Relaxed surfaces of V3Cr3C (Fd-3m)

Miller indices refer to the conventional cell with roughly a = 10.9 Å. A slab's termination, or an adsorbate's site, needn't be the most stable one. Unless it was free, the lattice is the bulk crystal's, which may come from another functional.

A (111) slab (8 C, 24 Cr and 24 V atoms), relaxed in RPBE with the first 21 atoms held:
56
Lattice="7.7712 0 0 -3.8856 6.73 0 0 0 25.8007" pbc="T T F"
V 4.365 0.277 11.372
V 7.292 0.277 11.372
V 5.828 2.811 11.372
C 0 2.243 11.774
C 3.886 2.243 11.774
Cr -1.943 5.608 11.774
C 1.943 5.608 11.774
V 1.943 1.675 12.176
V 0.479 4.21 12.176
V 3.406 4.21 12.176
Cr -1.943 4.114 13.625
Cr -3.237 6.355 13.625
Cr -0.649 6.355 13.625
V -0.479 1.967 13.762
V 4.365 1.967 13.762
V 1.943 6.162 13.762
Cr 1.943 3.365 14.155
Cr 1.943 1.122 14.946
C 5.828 1.122 14.946
Cr 0 4.487 14.946
Cr 3.886 4.487 14.946
Cr -0.569 1.915 7.294
Cr 4.455 1.915 7.294
Cr 1.943 6.265 7.294
V 1.943 1.654 7.608
V 0.461 4.22 7.608
V 3.424 4.22 7.608
Cr -1.943 5.608 7.735
Cr 3.927 0.024 8.508
Cr 7.73 0.024 8.508
Cr 5.828 3.317 8.508
C 1.943 3.365 8.636
Cr 5.828 1.122 9.375
V 0.469 2.514 9.815
V 3.416 2.514 9.815
V 1.943 5.067 9.815
Cr 1.943 0.343 9.91
Cr -0.675 4.876 9.91
Cr 4.56 4.876 9.91
Cr -1.943 5.608 15.757
V 4.352 0.269 16.074
V 7.305 0.269 16.074
V 5.828 2.826 16.074
Cr 0.661 2.625 16.345
Cr 3.225 2.625 16.345
Cr 1.943 4.846 16.345
V 1.943 0.516 17.672
V -0.525 4.79 17.672
V 4.411 4.79 17.672
Cr 1.943 3.365 18.076
C -1.943 3.417 18.23
C -3.841 6.704 18.23
C -0.045 6.704 18.23
V -0.548 1.927 18.251
V 4.433 1.927 18.251
V 1.943 6.241 18.251

A (111) slab with N added as an adsorbate (8 C, 24 Cr, 1 N and 24 V atoms), relaxed in RPBE with the first 38 atoms held:
57
Lattice="7.7712 0 0 -3.8856 6.73 0 0 0 25.8007" pbc="T T F"
V -0.548 1.927 6.3
V 4.433 1.927 6.3
C -1.943 3.417 6.321
V 1.943 6.241 6.3
C -3.841 6.704 6.321
C -0.045 6.704 6.321
Cr 1.943 3.365 6.474
V 1.943 0.516 6.878
V -0.525 4.79 6.878
V 4.411 4.79 6.878
Cr 0.661 2.625 8.206
Cr 3.225 2.625 8.206
Cr 1.943 4.846 8.206
V 4.352 0.269 8.477
V 7.305 0.269 8.477
V 5.828 2.826 8.477
Cr -1.943 5.608 8.794
Cr 1.943 1.122 9.604
C 5.828 1.122 9.604
Cr 0 4.487 9.604
Cr 3.886 4.487 9.604
Cr 1.943 3.365 10.396
V -0.479 1.967 10.789
V 4.365 1.967 10.789
V 1.943 6.162 10.789
Cr -1.943 4.114 10.926
Cr -3.237 6.355 10.926
Cr -0.649 6.355 10.926
V 1.943 1.675 12.375
V 0.479 4.21 12.375
V 3.406 4.21 12.375
C 0 2.243 12.777
C 3.886 2.243 12.777
Cr -1.943 5.608 12.777
C 1.943 5.608 12.777
V 4.365 0.277 13.179
V 7.292 0.277 13.179
V 5.828 2.811 13.179
Cr 1.946 0.348 14.648
Cr -0.669 4.876 14.648
Cr 4.554 4.873 14.611
V 0.458 2.508 14.744
V 3.419 2.517 14.737
V 1.946 5.068 14.738
Cr 5.81 1.111 15.168
C 1.954 3.372 15.892
Cr 7.756 0.007 16.011
Cr 5.827 3.348 16.011
Cr 3.93 0.025 16.054
Cr -1.933 5.614 16.802
V 3.47 4.247 16.921
V 1.875 1.734 17.036
V 0.497 4.122 17.036
Cr 4.441 1.903 17.236
Cr 1.925 6.26 17.236
Cr -0.799 1.782 17.398
N 0.625 2.604 18.16

A (111) slab with N added as an adsorbate (8 C, 24 Cr, 1 N and 24 V atoms), relaxed in RPBE with the first 38 atoms held:
57
Lattice="7.7712 0 0 -3.8856 6.73 0 0 0 25.8007" pbc="T T F"
V -0.548 1.927 6.3
V 4.433 1.927 6.3
C -1.943 3.417 6.321
V 1.943 6.241 6.3
C -3.841 6.704 6.321
C -0.045 6.704 6.321
Cr 1.943 3.365 6.474
V 1.943 0.516 6.878
V -0.525 4.79 6.878
V 4.411 4.79 6.878
Cr 0.661 2.625 8.206
Cr 3.225 2.625 8.206
Cr 1.943 4.846 8.206
V 4.352 0.269 8.477
V 7.305 0.269 8.477
V 5.828 2.826 8.477
Cr -1.943 5.608 8.794
Cr 1.943 1.122 9.604
C 5.828 1.122 9.604
Cr 0 4.487 9.604
Cr 3.886 4.487 9.604
Cr 1.943 3.365 10.396
V -0.479 1.967 10.789
V 4.365 1.967 10.789
V 1.943 6.162 10.789
Cr -1.943 4.114 10.926
Cr -3.237 6.355 10.926
Cr -0.649 6.355 10.926
V 1.943 1.675 12.375
V 0.479 4.21 12.375
V 3.406 4.21 12.375
C 0 2.243 12.777
C 3.886 2.243 12.777
Cr -1.943 5.608 12.777
C 1.943 5.608 12.777
V 4.365 0.277 13.179
V 7.292 0.277 13.179
V 5.828 2.811 13.179
Cr 1.944 0.349 14.624
Cr -0.668 4.872 14.624
Cr 4.555 4.872 14.624
V 0.466 2.512 14.741
V 3.421 2.512 14.741
V 1.944 5.071 14.741
Cr 5.83 1.121 15.184
C 1.944 3.365 15.918
Cr 3.919 0.018 16.032
Cr 7.741 0.018 16.032
Cr 5.83 3.328 16.032
Cr -1.942 5.608 16.801
V 1.945 1.659 16.942
V 0.467 4.217 16.942
V 3.421 4.217 16.942
Cr -0.598 1.895 17.339
Cr 4.49 1.896 17.34
Cr 1.943 6.303 17.34
N 5.832 1.122 18.357

A (111) slab (8 C, 24 Cr and 24 V atoms), relaxed in r2SCAN with the first 28 atoms held:
56
Lattice="7.6798 0 0 -3.8399 6.6509 0 0 0 25.6713" pbc="T T F"
Cr -0.556 1.896 6.07
Cr 4.396 1.896 6.07
Cr 1.92 6.184 6.07
V 1.92 1.625 6.337
V 0.447 4.176 6.337
V 3.393 4.176 6.337
Cr -1.92 5.542 6.48
Cr 3.881 0.024 7.248
Cr 7.639 0.024 7.248
Cr 5.76 3.278 7.248
C 1.92 3.325 7.35
Cr 5.76 1.108 8.117
V 0.467 2.486 8.532
V 3.373 2.486 8.532
V 1.92 5.004 8.532
Cr 1.92 0.34 8.634
Cr -0.665 4.818 8.634
Cr 4.505 4.818 8.634
V 4.311 0.272 10.072
V 7.209 0.272 10.072
V 5.76 2.781 10.072
C 0 2.217 10.472
C 3.84 2.217 10.472
Cr -1.92 5.542 10.472
C 1.92 5.542 10.472
V 1.92 1.652 10.871
V 0.471 4.162 10.871
V 3.369 4.162 10.871
Cr -1.92 4.059 12.319
Cr -3.205 6.284 12.319
Cr -0.635 6.284 12.319
V -0.453 1.956 12.436
V 4.293 1.956 12.436
V 1.92 6.065 12.436
Cr 1.92 3.325 12.836
Cr 1.92 1.115 13.604
C 5.76 1.108 13.592
Cr 0.006 4.431 13.604
Cr 3.834 4.431 13.604
Cr -1.92 5.542 14.414
V 4.3 0.266 14.718
V 7.22 0.266 14.718
V 5.76 2.794 14.718
Cr 0.651 2.593 14.995
Cr 3.189 2.593 14.995
Cr 1.92 4.791 14.995
V 1.92 0.511 16.298
V -0.518 4.733 16.298
V 4.357 4.733 16.298
Cr 1.92 3.325 16.692
V -0.536 1.907 16.88
V 4.376 1.907 16.88
C -1.92 3.375 16.856
V 1.92 6.161 16.88
C -3.797 6.626 16.856
C -0.043 6.626 16.856

A (111) slab with O added as an adsorbate (8 C, 24 Cr, 1 O and 24 V atoms), relaxed in r2SCAN with the first 28 atoms held:
57
Lattice="7.6798 0 0 -3.8399 6.6509 0 0 0 25.6713" pbc="T T F"
V -0.535 1.908 6.291
V 4.375 1.908 6.291
C -1.92 3.375 6.314
V 1.92 6.16 6.291
C -3.797 6.626 6.314
C -0.043 6.626 6.314
Cr 1.92 3.325 6.482
V 1.92 0.512 6.872
V -0.517 4.732 6.872
V 4.356 4.732 6.872
Cr 0.652 2.593 8.181
Cr 3.188 2.593 8.181
Cr 1.92 4.79 8.181
V 4.296 0.264 8.448
V 7.223 0.264 8.448
V 5.76 2.798 8.448
Cr -1.92 5.542 8.762
Cr 1.92 1.108 9.564
C 5.76 1.108 9.564
Cr 0 4.434 9.564
Cr 3.84 4.434 9.564
Cr 1.92 3.325 10.348
V -0.471 1.945 10.733
V 4.311 1.945 10.733
V 1.92 6.086 10.733
Cr -1.92 4.064 10.871
Cr -3.2 6.281 10.871
Cr -0.64 6.281 10.871
V 1.921 1.638 12.314
V 0.458 4.171 12.314
V 3.378 4.168 12.309
C 0.004 2.22 12.689
C 3.844 2.216 12.68
Cr -1.909 5.549 12.721
C 1.921 5.548 12.68
V 4.319 0.277 13.122
V 7.206 0.278 13.111
V 5.763 2.777 13.111
Cr 4.51 4.822 14.514
Cr 1.928 0.351 14.554
V 3.383 2.49 14.636
Cr -0.653 4.821 14.554
V 1.927 5.012 14.636
V 0.464 2.486 14.65
Cr 5.752 1.105 15.062
C 1.949 3.344 15.791
Cr 3.894 0.033 15.944
Cr 7.661 0.019 15.902
Cr 5.766 3.302 15.903
Cr -1.892 5.56 16.683
V 3.462 4.217 16.802
V 1.886 1.708 16.905
V 0.502 4.109 16.904
Cr 4.373 1.891 17.083
Cr 1.903 6.169 17.082
Cr -0.735 1.793 17.206
O 0.662 2.601 18.078

A (111) slab with O added as an adsorbate (8 C, 24 Cr, 1 O and 24 V atoms), relaxed in r2SCAN with the first 28 atoms held:
57
Lattice="7.6798 0 0 -3.8399 6.6509 0 0 0 25.6713" pbc="T T F"
V -0.535 1.908 6.291
V 4.375 1.908 6.291
C -1.92 3.375 6.314
V 1.92 6.16 6.291
C -3.797 6.626 6.314
C -0.043 6.626 6.314
Cr 1.92 3.325 6.482
V 1.92 0.512 6.872
V -0.517 4.732 6.872
V 4.356 4.732 6.872
Cr 0.652 2.593 8.181
Cr 3.188 2.593 8.181
Cr 1.92 4.79 8.181
V 4.296 0.264 8.448
V 7.223 0.264 8.448
V 5.76 2.798 8.448
Cr -1.92 5.542 8.762
Cr 1.92 1.108 9.564
C 5.76 1.108 9.564
Cr 0 4.434 9.564
Cr 3.84 4.434 9.564
Cr 1.92 3.325 10.348
V -0.471 1.945 10.733
V 4.311 1.945 10.733
V 1.92 6.086 10.733
Cr -1.92 4.064 10.871
Cr -3.2 6.281 10.871
Cr -0.64 6.281 10.871
V 1.92 1.638 12.307
V 0.459 4.169 12.307
V 3.381 4.169 12.307
C -0.004 2.215 12.683
C 3.844 2.215 12.683
Cr -1.92 5.542 12.726
C 1.92 5.547 12.683
V 4.314 0.274 13.124
V 7.206 0.274 13.123
V 5.76 2.778 13.123
Cr 1.92 0.347 14.534
Cr -0.659 4.814 14.534
Cr 4.499 4.814 14.534
V 0.461 2.482 14.637
V 3.38 2.482 14.637
V 1.92 5.01 14.637
Cr 5.76 1.108 15.089
C 1.92 3.325 15.799
Cr 3.88 0.023 15.935
Cr 7.64 0.023 15.935
Cr 5.76 3.279 15.935
Cr -1.92 5.542 16.682
V 1.92 1.64 16.819
V 0.461 4.168 16.819
V 3.379 4.167 16.819
Cr -0.587 1.878 17.219
Cr 4.428 1.878 17.219
Cr 1.92 6.221 17.219
O 5.76 1.108 18.306
